Relaxed structures from a DFT study of these cases:
- a Si dangling bond (backed by three Si) with P in place of the Si near the interface of Al2O3 on Si(001)
- a Si dangling bond (backed by three Si) near the interface of Al2O3 on Si(001)

They can include metastable forms and reference structures, such as a clean host or a free molecule. Learned potentials proposed many of the starting structures, and made any amorphous part.

A periodic cell (Al54H3O93PSi103, charge -2), relaxed in r2SCAN:
254
Lattice="10.8885 0 0 0 10.8885 0 0.0498 0.3116 31.9149" pbc="T T T"
O 1.454 4.247 0.045
O 4.043 7.098 0.116
Si 0.24 5.298 0.547
Si 6.012 10.434 0.516
Si 8.372 2.582 0.572
Si 5.112 5.923 0.552
Si 10.705 0.447 0.71
Si 2.566 3.199 0.726
Si 3.05 8.256 0.735
Si 7.746 8.772 0.672
Si 1.391 6.965 1.833
Si 6.879 1.34 1.868
Si 9.571 4.169 1.899
Si 6.81 6.976 1.865
Si 9.507 9.707 1.915
Si 1.436 1.559 1.987
Si 4.115 4.35 2.01
Si 4.319 9.683 2.022
Si 5.527 2.847 3.178
Si 8.217 5.601 3.188
Si 0.05 8.322 3.203
Si 2.858 0.168 3.258
Si 2.721 5.671 3.34
Si 8.226 0.149 3.38
Si 0.014 2.865 3.351
Si 5.553 8.275 3.4
Si 4.172 1.546 4.632
Si 6.872 4.226 4.575
Si 9.573 6.966 4.593
Si 1.436 9.686 4.583
Si 9.582 1.513 4.725
Si 1.396 4.258 4.675
Si 4.12 6.969 4.712
Si 6.897 9.651 4.737
Si 0.096 0.142 5.995
Si 5.506 0.174 6.014
Si 2.793 2.886 5.989
Si 8.213 2.904 6.009
Si 0.036 5.631 5.999
Si 5.512 5.574 5.976
Si 8.268 8.291 6.038
Si 2.768 8.353 6.009
Si 1.444 1.516 7.368
Si 6.873 1.531 7.383
Si 4.154 4.236 7.352
Si 9.582 4.26 7.372
Si 6.873 6.932 7.368
Si 1.419 6.982 7.369
Si 4.135 9.698 7.376
Si 9.632 9.676 7.367
Si 2.79 0.161 8.737
Si 8.267 0.162 8.702
Si 0.064 2.882 8.708
Si 5.501 2.891 8.716
Si 2.803 5.608 8.693
Si 8.237 5.607 8.738
Si 0.082 8.337 8.733
Si 5.511 8.318 8.704
Si 4.16 1.523 10.077
Si 9.601 1.523 10.104
Si 6.875 4.237 10.085
Si 1.436 4.255 10.06
Si 4.16 6.952 10.084
Si 9.595 6.998 10.084
Si 1.424 9.693 10.113
Si 6.906 9.677 10.057
Si 5.581 0.193 11.391
Si 2.777 2.868 11.393
Si 8.207 2.867 11.445
Si 0.082 5.642 11.402
Si 5.566 5.627 11.443
Si 2.791 8.309 11.423
Si 8.241 8.335 11.45
Si 0.064 0.166 11.482
Si 4.197 4.191 12.703
Si 9.569 4.293 12.719
Si 4.221 9.694 12.673
Si 1.443 1.545 12.819
Si 1.415 6.982 12.82
Si 6.901 1.495 12.883
Si 6.935 6.974 12.861
Si 9.552 9.703 12.861
Si 2.857 5.543 13.998
Si 2.901 11.017 14.03
Si 10.873 2.941 14.055
Si 5.559 8.426 14.093
Si 5.491 2.874 14.168
Si 8.308 5.587 14.216
Si 0.021 8.338 14.195
Si 8.234 0.164 14.329
Si 1.456 4.218 15.338
Si 4.178 6.99 15.268
Si 1.483 9.768 15.389
Si 4.122 1.483 15.548
Si 6.895 4.186 15.533
Si 9.65 1.633 15.608
Si 9.614 6.971 15.679
Si 6.796 9.684 15.713
Si 2.171 2.313 16.514
P 0.593 0.615 16.588
Si 5.723 5.894 16.629
Si 2.686 8.173 16.601
Si 0.538 5.84 16.726
Si 8.02 2.705 17.044
Si 7.975 8.092 17.025
Si 5.616 0.435 17.061
O 1.591 7.048 17.16
O 6.858 6.898 17.335
O 6.987 1.385 17.514
H 4.922 5.332 17.737
O 3.595 8.743 17.805
O 2.195 2.453 18.176
O 0.434 5.076 18.183
O 8.511 8.74 18.407
O 8.311 3.328 18.491
O 5.208 0.375 18.716
Al 1.535 0.828 19.082
Al 1.054 3.632 19.185
O 1.42 10.005 19.255
Al 7.008 0.881 19.39
Al 3.705 8.26 19.448
O 8.771 0.598 19.595
O 0.32 2.053 19.609
O 2.476 4.685 19.607
O 5.404 7.603 19.626
Al 1.138 6.045 19.729
O 5.405 4.686 19.829
O 7.911 5.594 19.862
Al 8.635 9.63 19.925
Al 6.25 6.144 20.026
O 2.229 7.469 20.011
Al 7.634 3.76 20.133
O 10.673 7.203 20.097
O 6.574 2.289 20.31
Al 0.828 8.773 20.342
O 6.906 10.164 20.335
Al 4.385 0.22 20.361
O 2.824 1.043 20.402
O 0.237 4.67 20.539
Al 9.838 1.596 20.589
Al 3.886 4.415 20.56
Al 9.111 6.613 20.696
O 4.256 9.413 20.679
O 10.14 9.61 20.824
Al 5.994 8.729 20.953
O 8.062 8.084 21.084
O 9.066 3.115 21.168
O 4.089 3.003 21.602
O 6.112 6.572 21.792
O 5.195 0.72 21.885
O 10.607 0.929 22.021
Al 2.735 1.877 21.968
Al 5.821 2.484 22.041
O 3.409 5.474 22.007
O 6.915 4.034 22.057
Al 10.428 4.401 22.118
O 1.364 9.204 22.108
O 9.077 5.674 22.235
O 1.479 3.111 22.347
Al 10.634 10.034 22.506
Al 4.653 6.447 22.746
O 6.182 9.12 22.726
O 7.34 1.648 22.899
Al 8.202 8.425 22.873
Al 6.64 10.914 22.871
Al 8.305 3.097 22.965
Al 2.164 4.622 22.957
O 0.711 5.585 23.04
Al 7.214 5.56 23.086
O 9.987 8.293 23.187
O 8.32 10.196 23.248
O 2.156 0.895 23.306
O 3.969 7.941 23.257
Al 2.414 8.745 23.395
Al 0.404 1.798 23.499
O 10.048 3.154 23.453
Al 10.892 6.967 23.931
O 5.279 2.724 23.957
O 5.475 5.565 24.001
O 7.644 7.138 23.955
O 10.723 10.822 24.232
O 7.934 4.332 24.31
Al 4.969 9.165 24.261
O 2.976 4.106 24.415
O 5.713 10.818 24.479
O 1.455 7.819 24.567
Al 4.735 4.193 24.698
O 3.185 9.748 24.703
Al 9.109 10.476 24.825
Al 2.14 0.44 25.065
Al 5.068 1.416 25.077
O 1.033 2.046 25.287
O 10.246 6.138 25.349
Al 8.862 5.045 25.587
Al 7.39 7.669 25.639
O 5.7 8.286 25.643
O 3.439 1.562 25.693
O 8.542 9.039 25.701
Al 2.307 3.15 25.848
O 8.538 0.604 26.178
Al 1.989 8.431 26.186
O 7.719 6.091 26.444
O 1.427 10.215 26.426
O 4.481 4.331 26.48
O 1.845 4.909 26.533
O 5.866 2.008 26.56
O 9.863 4.21 26.811
O 3.461 7.432 26.759
Al 0.277 5.732 26.905
Al 3.383 5.694 27.061
Al 7.347 1.368 27.181
O 0.788 7.512 27.171
Al 5.181 8.107 27.418
Al 8.219 9.748 27.362
O 2.725 2.888 27.736
Al 4.721 2.86 27.68
O 7.242 8.281 27.68
Al 0.41 10.853 27.748
O 9.93 9.718 27.95
Al 9.67 2.97 28.005
O 7.956 2.643 28.184
Al 7.612 6.581 28.172
O 7.047 10.883 28.218
O 10.61 1.509 28.341
O 5.646 6.534 28.261
O 4.685 9.424 28.382
O 9.432 6.884 28.535
Al 10.638 8.128 28.477
O 0.515 5.222 28.673
O 4.427 1.35 28.778
O 3.312 5.272 28.845
Al 1.901 4.188 28.894
O 1.799 10.934 28.933
Al 2.696 1.538 28.956
O 5.598 3.775 28.957
Al 5.453 10.748 29.139
O 7.959 5.218 29.293
Al 4.996 5.399 29.429
Al 7.279 3.633 29.546
Al 9.816 5.407 29.63
O 9.91 3.514 29.684
O 1.639 2.686 29.899
O 0.572 8.589 29.866
Al 10.842 2.071 30.21
Al 1.405 9.941 30.392
O 5.715 10.918 30.851
O 0.404 0.428 31.047
O 5.523 5.559 31.041
O 7.549 3.161 31.163
O 10.311 6.012 31.17
H 8.214 8.712 31.197
H 3.419 2.888 31.547
O 2.635 9.602 31.497
O 9.795 1.989 31.883

A periodic cell (Al54H3O93PSi103, charge -1, net moment 1 μB), relaxed in r2SCAN:
254
Lattice="10.8885 0 0 0 10.8885 0 0.0498 0.3116 31.9149" pbc="T T T"
O 1.454 4.246 0.046
O 4.041 7.099 0.116
Si 0.239 5.297 0.538
Si 5.111 5.923 0.541
Si 6.01 10.433 0.506
Si 8.372 2.583 0.561
Si 10.705 0.444 0.695
Si 2.567 3.195 0.712
Si 3.046 8.258 0.727
Si 7.745 8.769 0.658
Si 1.388 6.966 1.823
Si 6.875 1.34 1.858
Si 9.57 4.169 1.891
Si 6.81 6.976 1.854
Si 9.504 9.704 1.901
Si 1.438 1.556 1.974
Si 4.114 4.347 1.998
Si 4.317 9.684 2.013
Si 5.528 2.848 3.171
Si 8.215 5.599 3.181
Si 0.048 8.324 3.194
Si 2.854 0.166 3.251
Si 0.017 2.864 3.341
Si 2.72 5.669 3.329
Si 8.221 0.147 3.369
Si 5.552 8.277 3.389
Si 4.17 1.547 4.621
Si 6.871 4.226 4.568
Si 9.572 6.967 4.583
Si 1.434 9.685 4.575
Si 9.582 1.511 4.71
Si 1.397 4.257 4.664
Si 4.12 6.968 4.698
Si 6.895 9.65 4.727
Si 0.094 0.141 5.99
Si 5.508 0.171 6.008
Si 2.79 2.888 5.985
Si 8.212 2.904 6.002
Si 0.038 5.627 5.992
Si 5.511 5.573 5.972
Si 8.265 8.294 6.033
Si 2.767 8.352 6.003
Si 4.152 4.237 7.347
Si 1.44 1.517 7.363
Si 6.871 1.532 7.375
Si 9.581 4.26 7.364
Si 6.87 6.934 7.362
Si 1.418 6.981 7.362
Si 4.134 9.698 7.368
Si 9.63 9.678 7.363
Si 2.788 0.16 8.734
Si 8.263 0.161 8.703
Si 0.062 2.885 8.707
Si 5.502 2.894 8.714
Si 2.801 5.609 8.693
Si 8.236 5.605 8.735
Si 0.081 8.338 8.731
Si 5.51 8.322 8.704
Si 4.16 1.524 10.071
Si 9.598 1.524 10.101
Si 6.874 4.238 10.084
Si 1.433 4.257 10.057
Si 4.159 6.955 10.082
Si 9.595 6.996 10.079
Si 1.423 9.692 10.109
Si 6.901 9.68 10.057
Si 5.576 0.193 11.394
Si 2.776 2.868 11.393
Si 8.206 2.87 11.45
Si 0.079 5.64 11.405
Si 5.563 5.626 11.445
Si 2.79 8.311 11.427
Si 8.24 8.335 11.45
Si 0.06 0.162 11.481
Si 4.194 4.193 12.704
Si 9.566 4.295 12.724
Si 4.219 9.695 12.679
Si 1.437 1.542 12.814
Si 1.413 6.979 12.82
Si 6.894 1.498 12.884
Si 6.931 6.975 12.861
Si 9.55 9.702 12.86
Si 2.855 5.541 14.008
Si 2.893 11.018 14.041
Si 10.87 2.938 14.063
Si 5.557 8.427 14.101
Si 5.484 2.877 14.175
Si 8.302 5.585 14.224
Si 10.904 8.337 14.201
Si 8.228 0.158 14.331
Si 1.451 4.216 15.345
Si 4.173 6.991 15.274
Si 1.468 9.774 15.395
Si 6.888 4.186 15.541
Si 4.121 1.482 15.556
Si 9.649 1.621 15.61
Si 9.61 6.968 15.684
Si 6.791 9.684 15.72
Si 2.171 2.312 16.534
P 0.584 0.618 16.592
Si 5.715 5.891 16.641
Si 2.679 8.177 16.612
Si 0.532 5.835 16.738
Si 7.974 8.093 17.033
Si 5.61 0.434 17.079
Si 8.017 2.7 17.057
O 1.582 7.049 17.149
O 6.857 6.897 17.321
O 6.984 1.38 17.515
H 4.913 5.331 17.748
O 3.598 8.74 17.807
O 2.197 2.443 18.189
O 0.435 5.069 18.187
O 8.515 8.742 18.406
O 8.312 3.332 18.493
O 5.199 0.375 18.723
Al 1.54 0.827 19.115
Al 1.049 3.63 19.206
O 1.423 10.003 19.244
Al 7.008 0.877 19.406
Al 3.715 8.253 19.453
O 8.77 0.597 19.598
O 0.316 2.049 19.612
O 2.474 4.681 19.613
O 5.413 7.601 19.617
Al 1.141 6.043 19.746
O 5.399 4.689 19.828
O 7.911 5.595 19.864
Al 8.636 9.627 19.931
Al 6.249 6.141 20.035
O 2.232 7.467 20.006
Al 7.637 3.761 20.145
O 10.675 7.202 20.098
O 6.574 2.292 20.31
Al 0.831 8.774 20.343
O 6.904 10.157 20.327
Al 4.385 0.213 20.378
O 2.825 1.037 20.419
O 0.232 4.67 20.544
Al 9.835 1.593 20.598
Al 3.886 4.415 20.567
Al 9.113 6.611 20.703
O 4.261 9.404 20.685
O 10.146 9.614 20.82
Al 6.001 8.719 20.96
O 8.067 8.086 21.086
O 9.067 3.113 21.171
O 4.092 3.002 21.604
O 6.109 6.584 21.793
O 5.203 0.718 21.889
O 10.613 0.928 22.023
Al 2.737 1.884 21.981
Al 5.823 2.485 22.047
O 3.409 5.476 22.009
O 6.916 4.038 22.055
Al 10.434 4.4 22.129
O 1.369 9.205 22.105
O 9.078 5.671 22.238
O 1.48 3.119 22.347
Al 10.637 10.032 22.508
O 6.191 9.122 22.729
Al 4.652 6.45 22.752
O 7.343 1.651 22.899
Al 8.204 8.428 22.878
Al 6.645 10.915 22.881
Al 8.307 3.099 22.971
Al 2.166 4.627 22.965
O 0.714 5.59 23.041
Al 7.216 5.561 23.092
O 9.99 8.295 23.184
O 8.328 10.2 23.247
O 2.156 0.898 23.311
O 3.972 7.944 23.258
Al 2.418 8.75 23.396
Al 0.402 1.792 23.509
O 10.05 3.151 23.458
Al 10.895 6.972 23.934
O 5.281 2.724 23.956
O 5.478 5.564 24
O 7.648 7.139 23.956
O 10.727 10.824 24.233
O 7.935 4.333 24.312
Al 4.972 9.167 24.264
O 2.978 4.11 24.42
O 5.72 10.819 24.484
O 1.458 7.824 24.567
Al 4.74 4.193 24.701
O 3.191 9.753 24.702
Al 9.113 10.477 24.828
Al 2.146 0.439 25.068
Al 5.072 1.416 25.078
O 1.034 2.044 25.294
O 10.249 6.14 25.35
Al 8.863 5.049 25.588
Al 7.392 7.671 25.641
O 5.703 8.287 25.644
O 3.443 1.564 25.693
O 8.546 9.04 25.702
Al 2.309 3.148 25.849
O 8.546 0.604 26.181
Al 1.991 8.431 26.188
O 7.721 6.092 26.445
O 1.431 10.215 26.425
O 4.486 4.333 26.482
O 1.846 4.906 26.545
O 5.87 2.01 26.559
O 9.865 4.214 26.812
O 3.463 7.433 26.757
Al 0.277 5.734 26.907
Al 3.388 5.697 27.059
Al 7.35 1.368 27.178
O 0.79 7.513 27.174
Al 5.183 8.108 27.417
Al 8.223 9.748 27.363
O 2.73 2.885 27.732
Al 4.725 2.86 27.678
O 7.243 8.284 27.681
Al 0.41 10.857 27.739
Al 9.67 2.973 28
O 9.934 9.72 27.954
O 7.957 2.643 28.182
Al 7.613 6.584 28.172
O 7.049 10.884 28.217
O 10.613 1.513 28.337
O 5.648 6.536 28.26
O 4.683 9.422 28.384
O 9.432 6.887 28.539
Al 10.64 8.129 28.48
O 0.513 5.223 28.676
O 4.429 1.35 28.777
O 3.314 5.273 28.843
Al 1.903 4.189 28.874
O 1.798 10.935 28.93
Al 2.699 1.538 28.951
O 5.599 3.773 28.958
Al 5.454 10.749 29.13
O 7.959 5.219 29.294
Al 4.998 5.398 29.422
Al 7.281 3.633 29.54
Al 9.814 5.408 29.625
O 9.906 3.512 29.685
O 1.643 2.69 29.894
O 0.571 8.582 29.876
Al 10.848 2.072 30.193
Al 1.405 9.94 30.381
O 5.713 10.918 30.847
O 0.401 0.429 31.039
O 5.524 5.559 31.037
O 7.544 3.161 31.162
O 10.303 6.011 31.171
H 8.213 8.706 31.186
H 3.427 2.883 31.541
O 2.63 9.612 31.5
O 9.794 1.989 31.887

A periodic cell (Al54H3O93PSi103), relaxed in r2SCAN:
254
Lattice="10.8885 0 0 0 10.8885 0 0.0498 0.3116 31.9149" pbc="T T T"
O 1.455 4.251 0.04
O 4.04 7.103 0.109
Si 8.373 2.586 0.548
Si 0.239 5.3 0.525
Si 5.11 5.928 0.528
Si 6.01 10.436 0.492
Si 7.745 8.771 0.64
Si 10.703 0.446 0.678
Si 2.569 3.197 0.692
Si 3.045 8.264 0.713
Si 6.874 1.344 1.844
Si 1.388 6.969 1.808
Si 6.812 6.98 1.837
Si 9.571 4.171 1.877
Si 9.503 9.705 1.885
Si 1.439 1.557 1.955
Si 4.113 4.348 1.981
Si 4.317 9.687 1.999
Si 2.853 0.168 3.235
Si 5.526 2.851 3.155
Si 8.215 5.601 3.164
Si 0.046 8.326 3.177
Si 0.019 2.865 3.323
Si 2.719 5.67 3.312
Si 8.219 0.147 3.352
Si 5.553 8.278 3.372
Si 6.87 4.228 4.549
Si 4.168 1.55 4.602
Si 1.396 4.258 4.646
Si 9.57 6.968 4.565
Si 1.432 9.687 4.556
Si 9.582 1.511 4.689
Si 4.12 6.969 4.677
Si 6.894 9.651 4.709
Si 0.091 0.14 5.976
Si 5.506 0.171 5.992
Si 2.787 2.889 5.972
Si 8.211 2.904 5.985
Si 0.037 5.626 5.976
Si 5.509 5.574 5.957
Si 8.262 8.296 6.02
Si 2.766 8.352 5.986
Si 1.436 1.516 7.348
Si 4.151 4.239 7.333
Si 9.579 4.259 7.348
Si 6.866 6.935 7.347
Si 1.416 6.979 7.344
Si 6.869 1.531 7.358
Si 4.132 9.698 7.351
Si 9.627 9.678 7.35
Si 2.785 0.157 8.726
Si 8.258 0.16 8.697
Si 0.056 2.884 8.7
Si 5.5 2.895 8.705
Si 2.797 5.608 8.686
Si 8.231 5.602 8.726
Si 0.077 8.335 8.722
Si 5.505 8.322 8.697
Si 1.428 4.256 10.048
Si 4.158 1.523 10.06
Si 9.593 1.521 10.094
Si 6.87 4.237 10.077
Si 4.155 6.954 10.075
Si 9.593 6.99 10.07
Si 1.419 9.688 10.101
Si 6.893 9.681 10.05
Si 5.568 0.192 11.397
Si 2.773 2.867 11.394
Si 0.073 5.635 11.406
Si 5.557 5.623 11.446
Si 2.787 8.31 11.432
Si 8.236 8.332 11.45
Si 0.053 0.154 11.479
Si 8.202 2.869 11.454
Si 4.188 4.191 12.707
Si 9.562 4.294 12.73
Si 4.215 9.694 12.686
Si 1.43 1.536 12.809
Si 1.409 6.973 12.821
Si 6.885 1.497 12.885
Si 6.925 6.973 12.86
Si 9.546 9.698 12.86
Si 2.85 5.537 14.023
Si 10.866 2.931 14.075
Si 5.553 8.425 14.113
Si 2.883 11.016 14.056
Si 5.476 2.877 14.186
Si 8.295 5.583 14.234
Si 10.897 8.333 14.212
Si 8.22 0.149 14.336
Si 4.166 6.99 15.284
Si 1.444 4.212 15.358
Si 1.452 9.778 15.406
Si 4.116 1.479 15.568
Si 9.644 1.61 15.614
Si 6.88 4.185 15.551
Si 9.605 6.964 15.692
Si 6.785 9.683 15.732
P 0.569 0.617 16.599
Si 2.166 2.307 16.556
Si 2.671 8.181 16.625
Si 5.706 5.888 16.657
Si 0.524 5.83 16.753
Si 7.973 8.092 17.044
Si 5.604 0.432 17.099
Si 8.012 2.696 17.071
O 1.573 7.048 17.14
O 6.857 6.894 17.31
O 6.979 1.378 17.517
H 4.908 5.329 17.765
O 3.6 8.738 17.81
O 2.2 2.43 18.205
O 0.433 5.061 18.194
O 8.518 8.743 18.408
O 8.311 3.338 18.496
O 5.19 0.375 18.732
Al 1.546 0.826 19.154
Al 1.045 3.63 19.228
O 1.428 10.001 19.233
Al 7.007 0.874 19.425
Al 3.725 8.249 19.46
O 8.768 0.599 19.602
O 0.312 2.047 19.616
O 2.474 4.679 19.614
O 5.425 7.604 19.604
O 5.396 4.694 19.825
Al 1.144 6.044 19.764
O 7.911 5.6 19.865
Al 8.637 9.627 19.94
Al 6.249 6.143 20.042
O 2.236 7.468 20
O 10.678 7.203 20.099
Al 7.637 3.766 20.159
O 6.572 2.296 20.312
Al 0.835 8.776 20.344
O 6.901 10.151 20.323
Al 4.386 0.204 20.399
O 2.827 1.03 20.441
Al 9.831 1.593 20.608
Al 3.887 4.417 20.574
O 0.232 4.671 20.552
Al 9.116 6.612 20.71
O 4.266 9.395 20.695
O 10.153 9.619 20.816
Al 6.01 8.706 20.971
O 8.072 8.091 21.088
O 9.067 3.115 21.174
O 4.096 3.003 21.605
O 6.104 6.603 21.79
O 5.209 0.718 21.897
O 10.619 0.929 22.024
Al 2.741 1.893 21.997
O 3.409 5.481 22.01
Al 5.825 2.488 22.055
O 6.917 4.046 22.053
Al 10.437 4.404 22.141
O 1.374 9.209 22.102
O 9.079 5.671 22.24
O 1.483 3.126 22.348
Al 10.64 10.033 22.51
O 6.201 9.126 22.736
Al 4.651 6.455 22.756
O 7.346 1.656 22.9
Al 8.206 8.434 22.885
Al 6.652 10.919 22.892
Al 8.31 3.103 22.977
Al 2.167 4.633 22.971
O 0.715 5.596 23.043
Al 7.218 5.565 23.099
O 9.994 8.299 23.181
O 8.337 10.207 23.245
O 2.156 0.903 23.317
O 3.975 7.951 23.26
Al 2.422 8.758 23.398
Al 0.402 1.788 23.519
O 10.053 3.151 23.462
Al 10.899 6.979 23.938
O 5.281 2.727 23.954
O 5.483 5.565 23.995
O 7.651 7.141 23.958
O 10.731 10.828 24.233
O 7.937 4.336 24.314
Al 4.975 9.172 24.269
O 2.981 4.115 24.423
O 5.728 10.823 24.49
O 1.461 7.832 24.567
Al 4.744 4.197 24.703
O 3.198 9.761 24.7
Al 9.118 10.482 24.829
Al 2.153 0.441 25.073
Al 5.075 1.42 25.079
O 1.036 2.045 25.299
O 10.25 6.146 25.351
Al 8.865 5.055 25.589
Al 7.394 7.675 25.644
O 5.705 8.288 25.644
O 3.447 1.569 25.693
O 8.549 9.045 25.699
Al 2.311 3.15 25.85
O 8.554 0.61 26.181
Al 1.992 8.432 26.191
O 7.721 6.096 26.445
O 1.435 10.216 26.422
O 4.49 4.339 26.482
O 5.874 2.016 26.556
O 1.847 4.906 26.552
O 9.867 4.22 26.811
O 3.465 7.437 26.754
Al 0.277 5.74 26.908
Al 3.391 5.701 27.057
Al 7.353 1.371 27.174
O 0.792 7.517 27.177
Al 5.183 8.111 27.416
Al 8.227 9.751 27.362
O 2.734 2.887 27.728
Al 4.727 2.863 27.674
O 7.246 8.288 27.679
Al 0.409 10.863 27.729
Al 9.67 2.977 27.994
O 9.938 9.724 27.955
O 7.959 2.646 28.178
Al 7.613 6.588 28.17
O 7.05 10.887 28.213
O 10.616 1.52 28.331
O 5.651 6.54 28.258
O 4.68 9.424 28.383
O 9.432 6.891 28.537
Al 10.642 8.132 28.482
O 0.511 5.227 28.678
O 4.431 1.352 28.773
O 3.316 5.277 28.841
Al 2.702 1.54 28.944
Al 1.904 4.194 28.859
O 1.797 10.939 28.923
O 5.6 3.775 28.956
Al 5.454 10.752 29.119
O 7.958 5.223 29.294
Al 5 5.399 29.413
Al 7.282 3.636 29.532
Al 9.812 5.41 29.618
O 9.904 3.513 29.683
O 1.647 2.695 29.889
O 0.57 8.578 29.884
Al 10.853 2.075 30.175
Al 1.405 9.942 30.369
O 5.712 10.922 30.839
O 0.398 0.431 31.028
O 5.525 5.56 31.031
O 7.537 3.165 31.157
O 10.294 6.014 31.168
H 8.217 8.708 31.171
H 3.433 2.887 31.526
O 2.627 9.625 31.498
O 9.792 1.992 31.884
